Relaxed structures from a DFT study of the etch step (*Cl)(*O)2ZnCl → the surface without it + ZnCl2(g) (ZnCl2 leaving; once the site has reacted with 2 HCl) on bare amorphous InGaZnO4

They can include metastable forms and reference structures, such as a clean host or a free molecule. Learned potentials proposed many of the starting structures, and made any amorphous part.

A slab (ClGa12H7In12O51Zn12), relaxed in r2SCAN+rVV10 with the first 49 atoms held:
95
Lattice="10.829 0 0 0.3179 10.7511 0 0 0 25" pbc="T T F"
H 6.159 1.301 6.038
H 9.985 6.903 6
O 6.706 1.677 6.732
H 1.831 8.44 6.737
O 10.09 6.826 6.95
O 8.868 9.608 7.05
H 6.772 5.285 7.134
O 2.513 8.651 7.381
H 3.297 10.146 7.561
Zn 3.717 7.121 7.902
Zn 6.086 3.032 8.03
O 6.423 4.947 7.963
O 2.601 5.678 8.016
In 7.698 0.346 8.124
Zn 0.766 6.134 8.088
Ga 9.493 8.29 8.071
O 3.888 10.652 8.162
O 5.386 7.717 8.442
O 4.489 2.702 9.114
O 0.259 7.92 9.051
O 1.716 3.176 9.243
Zn 1.709 9.127 9.236
Ga 4.83 9.322 9.173
O 7.258 2.042 9.269
In 2.622 1.39 9.402
H 9.552 5.044 9.396
O 10.501 5.272 9.447
O 6.345 10.305 9.376
O 8.415 7.617 9.45
In 3.377 4.463 9.578
In 6.727 6.307 9.645
O 9.246 10.389 9.787
O 0.994 0.127 9.881
O 3.435 8.629 10.243
In 5.629 1.426 10.6
O 8.09 4.944 10.619
O 4.987 5.459 10.582
Ga 10.218 0.599 10.681
O 9.913 2.411 10.734
Zn 8.079 2.971 10.749
In 10.23 7.105 10.838
In 7.68 9.351 10.783
In 0.573 3.853 10.89
O 3.678 0.929 11.12
O 2.184 5.177 11.183
Zn 4.381 7.154 11.381
O 6.287 7.765 11.385
O 6.467 2.804 11.964
Zn 2.419 8.977 11.968
O 0.614 8.437 11.949
O 6.573 0.067 12.006
O 10.43 5.529 12.187
O 8.833 8.291 12.177
Zn 5.705 4.556 12.289
O 1.516 2.422 12.365
Ga 8.695 5.004 12.421
O 9.996 0.292 12.515
Ga 2.956 1.274 12.825
O 3.255 7.336 12.95
Ga 7.157 7.529 13.126
Ga 10.207 9.253 13.057
In 2.388 5.397 13.232
O 7.153 5.678 13.16
O 9.011 3.41 13.277
O 2.947 10.206 13.34
In 10.664 2.05 13.599
O 4.265 4.537 13.592
In 6.499 1.172 13.685
O 4.419 1.643 13.891
O 5.869 8.474 14.246
Zn 3.994 8.633 14.209
O 8.417 7.812 14.56
Ga 4.729 3.256 14.842
O 1.218 4.692 14.779
O 10.764 9.615 14.778
O 1.48 1.527 14.91
O 6.577 2.89 14.936
Zn 1.761 10.422 14.903
Ga 8.317 3.393 15.032
O 7.644 10.655 15.236
O 9.463 1.986 15.363
Ga 7.155 8.925 15.528
Zn 9.152 0.185 15.848
O 8.891 4.949 15.82
O 2.525 8.767 15.798
Ga 8.59 6.781 16.119
In 1.966 3.077 16.209
Ga 10.793 5.075 16.153
Zn 0.471 8.444 16.269
O 3.921 3.298 16.419
O 10.432 6.839 16.542
H 2.979 8.881 16.642
O 7.396 7.847 16.976
O 0.534 3.881 17.344
Cl 10.629 10.151 17.691

A slab (ClGa12H7In12O51Zn12), relaxed in r2SCAN+rVV10 with the first 49 atoms held:
95
Lattice="10.829 0 0 0.3179 10.7511 0 0 0 25" pbc="T T F"
H 6.159 1.301 6.038
H 9.985 6.903 6
O 6.706 1.677 6.732
H 1.831 8.44 6.737
O 10.09 6.826 6.95
O 8.868 9.608 7.05
H 6.772 5.285 7.134
O 2.513 8.651 7.381
H 3.297 10.146 7.561
Zn 3.717 7.121 7.902
Zn 6.086 3.032 8.03
O 6.423 4.947 7.963
O 2.601 5.678 8.016
In 7.698 0.346 8.124
Zn 0.766 6.134 8.088
Ga 9.493 8.29 8.071
O 3.888 10.652 8.162
O 5.386 7.717 8.442
O 4.489 2.702 9.114
O 0.259 7.92 9.051
O 1.716 3.176 9.243
Zn 1.709 9.127 9.236
Ga 4.83 9.322 9.173
O 7.258 2.042 9.269
In 2.622 1.39 9.402
H 9.552 5.044 9.396
O 10.501 5.272 9.447
O 6.345 10.305 9.376
O 8.415 7.617 9.45
In 3.377 4.463 9.578
In 6.727 6.307 9.645
O 9.246 10.389 9.787
O 0.994 0.127 9.881
O 3.435 8.629 10.243
In 5.629 1.426 10.6
O 8.09 4.944 10.619
O 4.987 5.459 10.582
Ga 10.218 0.599 10.681
O 9.913 2.411 10.734
Zn 8.079 2.971 10.749
In 10.23 7.105 10.838
In 7.68 9.351 10.783
In 0.573 3.853 10.89
O 3.678 0.929 11.12
O 2.184 5.177 11.183
Zn 4.381 7.154 11.381
O 6.287 7.765 11.385
O 6.467 2.804 11.964
Zn 2.419 8.977 11.968
O 6.55 0.068 12.004
O 0.6 8.432 11.956
O 10.417 5.493 12.193
O 8.827 8.271 12.166
Zn 5.682 4.553 12.283
O 1.493 2.466 12.413
Ga 8.687 4.977 12.429
O 9.921 0.293 12.505
Ga 2.917 1.266 12.777
O 3.257 7.346 12.93
Ga 7.102 7.518 13.135
Ga 10.189 9.236 13.08
In 2.373 5.454 13.219
O 7.147 5.65 13.167
O 2.821 10.29 13.271
O 8.999 3.374 13.376
In 10.612 1.996 13.561
O 4.246 4.577 13.59
In 6.399 1.168 13.683
O 4.337 1.683 13.896
O 5.771 8.447 14.244
O 8.337 7.861 14.547
Zn 3.863 8.462 14.455
Ga 4.653 3.292 14.837
O 1.24 4.771 14.801
O 10.664 9.641 14.793
O 6.492 2.907 14.944
O 1.188 1.486 15.017
Zn 1.81 10.381 14.957
Ga 8.174 3.511 15.06
O 7.591 10.699 15.207
Ga 7.049 8.968 15.501
O 9.303 2.081 15.666
O 2.482 8.769 15.721
O 8.797 5.067 15.77
Zn 9.103 0.065 15.87
Ga 10.708 5.124 16.044
In 1.891 3.076 16.136
Ga 8.598 6.925 16.145
H 9.962 2.506 16.311
Zn 0.69 8.401 16.25
O 3.819 3.334 16.411
O 10.441 6.87 16.52
O 0.156 3.622 17.021
O 7.388 7.97 16.989
Cl 10.526 10.058 17.709

A slab (Cl2Ga12H8In12O51Zn12), relaxed in r2SCAN+rVV10 with the first 49 atoms held:
97
Lattice="10.829 0 0 0.3179 10.7511 0 0 0 25" pbc="T T F"
H 6.159 1.301 6.038
H 9.985 6.903 6
O 6.706 1.677 6.732
H 1.831 8.44 6.737
O 10.09 6.826 6.95
O 8.868 9.608 7.05
H 6.772 5.285 7.134
O 2.513 8.651 7.381
H 3.297 10.146 7.561
Zn 3.717 7.121 7.902
Zn 6.086 3.032 8.03
O 6.423 4.947 7.963
O 2.601 5.678 8.016
In 7.698 0.346 8.124
Zn 0.766 6.134 8.088
Ga 9.493 8.29 8.071
O 3.888 10.652 8.162
O 5.386 7.717 8.442
O 4.489 2.702 9.114
O 0.259 7.92 9.051
O 1.716 3.176 9.243
Zn 1.709 9.127 9.236
Ga 4.83 9.322 9.173
O 7.258 2.042 9.269
In 2.622 1.39 9.402
H 9.552 5.044 9.396
O 10.501 5.272 9.447
O 6.345 10.305 9.376
O 8.415 7.617 9.45
In 3.377 4.463 9.578
In 6.727 6.307 9.645
O 9.246 10.389 9.787
O 0.994 0.127 9.881
O 3.435 8.629 10.243
In 5.629 1.426 10.6
O 8.09 4.944 10.619
O 4.987 5.459 10.582
Ga 10.218 0.599 10.681
O 9.913 2.411 10.734
Zn 8.079 2.971 10.749
In 10.23 7.105 10.838
In 7.68 9.351 10.783
In 0.573 3.853 10.89
O 3.678 0.929 11.12
O 2.184 5.177 11.183
Zn 4.381 7.154 11.381
O 6.287 7.765 11.385
O 6.467 2.804 11.964
Zn 2.419 8.977 11.968
O 6.556 0.095 11.974
O 8.824 8.201 12.049
O 0.601 8.336 12.101
O 10.424 5.438 12.183
Zn 5.718 4.593 12.316
O 1.478 2.416 12.431
O 9.94 0.174 12.51
Ga 8.707 4.93 12.459
Ga 2.96 1.279 12.765
O 3.329 7.405 12.967
Ga 7.235 7.592 13.13
In 2.405 5.515 13.205
O 7.22 5.71 13.209
Ga 10.083 9.113 13.203
O 2.897 10.295 13.288
In 10.568 1.905 13.509
O 9.006 3.345 13.545
In 6.508 1.311 13.619
O 4.246 4.603 13.571
O 4.378 1.71 13.868
O 6.019 8.593 14.21
Zn 4.11 8.631 14.335
O 8.696 8.164 14.398
O 7.734 0.121 14.815
Ga 4.612 3.311 14.837
O 1.312 4.867 14.818
O 11.037 9.487 14.815
O 6.46 3.1 14.879
Zn 2.005 10.499 15.031
O 0.974 1.498 15.123
Ga 8.097 3.788 15.175
Ga 7.169 9.339 15.506
H 10.442 9.869 15.501
O 8.916 5.381 15.591
O 2.847 8.918 15.759
Ga 10.756 5.227 16.009
Ga 8.869 7.239 16.014
Zn 1.262 8.085 16.038
In 1.803 3.101 16.15
O 8.746 2.625 16.449
O 3.74 3.303 16.387
O 10.69 7.008 16.491
Zn 8.092 0.83 16.653
O 7.564 8.126 16.81
H 9.611 2.923 16.855
Cl 5.85 0.174 17.017
O 0.169 3.814 17.097
Cl 10.082 10.39 17.529

A slab (Cl2Ga12H8In12O51Zn12), relaxed in r2SCAN+rVV10 with the first 49 atoms held:
97
Lattice="10.829 0 0 0.3179 10.7511 0 0 0 25" pbc="T T F"
H 6.159 1.301 6.038
H 9.985 6.903 6
O 6.706 1.677 6.732
H 1.831 8.44 6.737
O 10.09 6.826 6.95
O 8.868 9.608 7.05
H 6.772 5.285 7.134
O 2.513 8.651 7.381
H 3.297 10.146 7.561
Zn 3.717 7.121 7.902
Zn 6.086 3.032 8.03
O 6.423 4.947 7.963
O 2.601 5.678 8.016
In 7.698 0.346 8.124
Zn 0.766 6.134 8.088
Ga 9.493 8.29 8.071
O 3.888 10.652 8.162
O 5.386 7.717 8.442
O 4.489 2.702 9.114
O 0.259 7.92 9.051
O 1.716 3.176 9.243
Zn 1.709 9.127 9.236
Ga 4.83 9.322 9.173
O 7.258 2.042 9.269
In 2.622 1.39 9.402
H 9.552 5.044 9.396
O 10.501 5.272 9.447
O 6.345 10.305 9.376
O 8.415 7.617 9.45
In 3.377 4.463 9.578
In 6.727 6.307 9.645
O 9.246 10.389 9.787
O 0.994 0.127 9.881
O 3.435 8.629 10.243
In 5.629 1.426 10.6
O 8.09 4.944 10.619
O 4.987 5.459 10.582
Ga 10.218 0.599 10.681
O 9.913 2.411 10.734
Zn 8.079 2.971 10.749
In 10.23 7.105 10.838
In 7.68 9.351 10.783
In 0.573 3.853 10.89
O 3.678 0.929 11.12
O 2.184 5.177 11.183
Zn 4.381 7.154 11.381
O 6.287 7.765 11.385
O 6.467 2.804 11.964
Zn 2.419 8.977 11.968
O 6.552 0.065 12.013
O 0.583 8.413 12.024
O 10.434 5.491 12.194
O 8.824 8.272 12.182
Zn 5.712 4.587 12.287
O 1.456 2.503 12.42
Ga 8.717 4.949 12.427
O 9.921 0.262 12.517
Ga 2.867 1.299 12.765
O 3.224 7.324 12.879
Ga 7.175 7.518 13.12
In 2.378 5.431 13.211
O 7.208 5.656 13.181
Ga 10.187 9.229 13.176
O 2.773 10.331 13.226
O 9.001 3.33 13.34
In 6.272 1.243 13.609
In 10.62 1.932 13.6
O 4.309 4.678 13.627
O 4.266 1.815 13.863
O 5.799 8.269 14.225
Zn 3.941 8.246 14.442
O 8.383 7.993 14.588
O 1.299 4.756 14.822
Ga 4.675 3.375 14.866
O 10.698 9.665 14.908
O 1.281 1.446 15.001
O 6.515 2.889 14.961
Ga 8.22 3.464 15.038
Zn 1.941 10.324 14.995
O 6.874 10.664 15.267
O 9.431 2.078 15.621
O 2.58 8.631 15.624
Ga 6.941 8.832 15.583
O 8.868 5.045 15.688
Ga 10.757 5.104 16.035
H 6.841 0.363 16.099
In 1.938 3.026 16.142
Ga 8.634 6.887 16.098
Zn 9.639 0.1 16.339
H 10.063 2.594 16.269
Zn 0.834 8.299 16.256
O 3.851 3.38 16.442
O 10.473 6.858 16.513
O 0.18 3.584 16.997
O 7.275 7.703 16.958
Cl 0.881 10.186 17.719
Cl 7.958 0.123 17.763

A slab (Cl2Ga12H8In12O51Zn12), relaxed in r2SCAN+rVV10 with the first 49 atoms held:
97
Lattice="10.829 0 0 0.3179 10.7511 0 0 0 25" pbc="T T F"
H 6.159 1.301 6.038
H 9.985 6.903 6
O 6.706 1.677 6.732
H 1.831 8.44 6.737
O 10.09 6.826 6.95
O 8.868 9.608 7.05
H 6.772 5.285 7.134
O 2.513 8.651 7.381
H 3.297 10.146 7.561
Zn 3.717 7.121 7.902
Zn 6.086 3.032 8.03
O 6.423 4.947 7.963
O 2.601 5.678 8.016
In 7.698 0.346 8.124
Zn 0.766 6.134 8.088
Ga 9.493 8.29 8.071
O 3.888 10.652 8.162
O 5.386 7.717 8.442
O 4.489 2.702 9.114
O 0.259 7.92 9.051
O 1.716 3.176 9.243
Zn 1.709 9.127 9.236
Ga 4.83 9.322 9.173
O 7.258 2.042 9.269
In 2.622 1.39 9.402
H 9.552 5.044 9.396
O 10.501 5.272 9.447
O 6.345 10.305 9.376
O 8.415 7.617 9.45
In 3.377 4.463 9.578
In 6.727 6.307 9.645
O 9.246 10.389 9.787
O 0.994 0.127 9.881
O 3.435 8.629 10.243
In 5.629 1.426 10.6
O 8.09 4.944 10.619
O 4.987 5.459 10.582
Ga 10.218 0.599 10.681
O 9.913 2.411 10.734
Zn 8.079 2.971 10.749
In 10.23 7.105 10.838
In 7.68 9.351 10.783
In 0.573 3.853 10.89
O 3.678 0.929 11.12
O 2.184 5.177 11.183
Zn 4.381 7.154 11.381
O 6.287 7.765 11.385
O 6.467 2.804 11.964
Zn 2.419 8.977 11.968
O 6.542 0.061 12.022
O 0.591 8.407 12.003
O 10.448 5.514 12.202
O 8.82 8.274 12.197
Zn 5.73 4.59 12.279
Ga 8.718 4.977 12.422
O 9.934 0.241 12.496
O 1.448 2.513 12.457
Ga 2.869 1.307 12.765
O 3.214 7.312 12.881
Ga 7.167 7.525 13.127
In 2.379 5.414 13.203
O 7.204 5.669 13.182
Ga 10.206 9.223 13.158
O 2.777 10.337 13.22
O 9.013 3.376 13.291
In 6.27 1.227 13.63
In 10.584 1.905 13.612
O 4.313 4.691 13.616
O 4.257 1.834 13.885
O 5.791 8.25 14.237
Zn 3.941 8.195 14.467
O 8.369 7.956 14.615
O 1.285 4.678 14.824
Ga 4.729 3.408 14.859
O 10.721 9.633 14.884
O 1.293 1.408 15.022
O 6.533 2.887 14.954
Ga 8.291 3.344 15.02
Zn 1.956 10.281 14.982
O 6.789 10.626 15.298
O 9.385 1.912 15.401
O 2.56 8.574 15.623
Ga 6.929 8.793 15.616
O 8.916 4.937 15.765
In 2.023 2.966 16.032
Ga 10.776 5.14 15.98
H 6.812 0.323 16.105
Ga 8.597 6.815 16.096
Zn 0.782 8.332 16.247
Zn 9.645 0.191 16.259
O 3.875 3.487 16.428
O 10.451 6.856 16.5
O 7.218 7.594 16.952
O 0.5 3.851 17.246
H 10.625 3.275 17.57
Cl 0.9 10.249 17.673
Cl 8.313 10.692 17.738

A slab (Ga12H8In12O51Zn11), relaxed in r2SCAN+rVV10 with the first 49 atoms held:
94
Lattice="10.829 0 0 0.3179 10.7511 0 0 0 25" pbc="T T F"
H 6.159 1.301 6.038
H 9.985 6.903 6
O 6.706 1.677 6.732
H 1.831 8.44 6.737
O 10.09 6.826 6.95
O 8.868 9.608 7.05
H 6.772 5.285 7.134
O 2.513 8.651 7.381
H 3.297 10.146 7.561
Zn 3.717 7.121 7.902
Zn 6.086 3.032 8.03
O 6.423 4.947 7.963
O 2.601 5.678 8.016
In 7.698 0.346 8.124
Zn 0.766 6.134 8.088
Ga 9.493 8.29 8.071
O 3.888 10.652 8.162
O 5.386 7.717 8.442
O 4.489 2.702 9.114
O 0.259 7.92 9.051
O 1.716 3.176 9.243
Zn 1.709 9.127 9.236
Ga 4.83 9.322 9.173
O 7.258 2.042 9.269
In 2.622 1.39 9.402
H 9.552 5.044 9.396
O 10.501 5.272 9.447
O 6.345 10.305 9.376
O 8.415 7.617 9.45
In 3.377 4.463 9.578
In 6.727 6.307 9.645
O 9.246 10.389 9.787
O 0.994 0.127 9.881
O 3.435 8.629 10.243
In 5.629 1.426 10.6
O 8.09 4.944 10.619
O 4.987 5.459 10.582
Ga 10.218 0.599 10.681
O 9.913 2.411 10.734
Zn 8.079 2.971 10.749
In 10.23 7.105 10.838
In 7.68 9.351 10.783
In 0.573 3.853 10.89
O 3.678 0.929 11.12
O 2.184 5.177 11.183
Zn 4.381 7.154 11.381
O 6.287 7.765 11.385
O 6.467 2.804 11.964
Zn 2.419 8.977 11.968
O 0.625 8.419 11.9
O 6.549 0.071 12.013
O 10.442 5.521 12.209
O 8.84 8.276 12.163
Zn 5.732 4.591 12.275
Ga 8.708 4.993 12.418
O 9.952 0.222 12.52
O 1.427 2.426 12.466
Ga 2.891 1.265 12.798
O 3.289 7.352 12.945
Ga 7.189 7.549 13.119
Ga 10.253 9.177 13.117
In 2.42 5.451 13.201
O 7.18 5.694 13.166
O 8.971 3.375 13.263
O 2.976 10.234 13.278
In 6.375 1.284 13.606
O 4.301 4.637 13.594
In 10.538 1.88 13.696
O 4.318 1.765 13.907
O 5.957 8.525 14.259
Zn 4.047 8.529 14.36
O 8.488 7.88 14.542
O 1.328 4.726 14.823
O 10.966 9.315 14.767
O 6.527 2.953 14.94
Ga 4.718 3.372 14.852
Zn 1.885 10.254 14.946
O 1.35 1.37 14.982
Ga 8.269 3.448 15.009
O 7.216 0.046 15.193
O 9.4 2.102 15.516
Ga 7.255 8.985 15.518
H 7.98 0.501 15.603
O 8.876 5.062 15.723
O 2.739 8.685 15.737
Zn 1.044 7.938 15.816
In 2.015 2.962 16.003
Ga 10.737 5.019 15.96
Ga 8.773 6.932 16.119
O 3.867 3.451 16.428
O 10.62 6.758 16.535
H 10.366 2.812 16.567
O 0.213 3.481 16.979
O 7.627 8.017 17.011
